Relaxed surfaces of AgHg2InS4 (Cm)

Miller indices refer to the conventional cell with roughly a = 15.4 Å, b = 4.2 Å, c = 7.3 Å, beta = 117.4°. A slab's termination, or an adsorbate's site, needn't be the most stable one. Unless it was free, the lattice is the bulk crystal's, which may come from another functional.

A (20-1) slab (3 Ag, 6 Hg, 3 In and 12 S atoms), relaxed in r2SCAN+rVV10 with the first 12 atoms held:
24
Lattice="4.1222 0 0 2.0611 7.7301 0 0 0 32.7356" pbc="T T F"
Hg 4.122 0.603 13.028
Ag 2.061 4.231 13.454
S 4.122 2.931 14.016
S 2.061 6.449 14.648
Hg 4.122 6.875 16.004
In 4.122 2.669 16.434
S 2.061 1.419 17.223
S 4.122 4.82 17.679
Hg 2.061 4.853 19.282
Ag 2.061 0.751 19.708
S 2.061 7.181 20.27
S 2.061 2.969 20.902
S 4.122 6.375 7.873
Ag 2.061 7.66 7.954
S 4.122 2.326 8.167
Hg 2.061 2.662 9.49
In 4.122 6.144 10.301
S 2.061 4.832 10.991
S 2.061 0.621 11.447
Hg 4.122 3.42 22.282
In 2.061 6.857 22.666
S 4.122 5.67 23.559
S 4.122 1.299 23.93
Hg 2.061 0.549 25.412
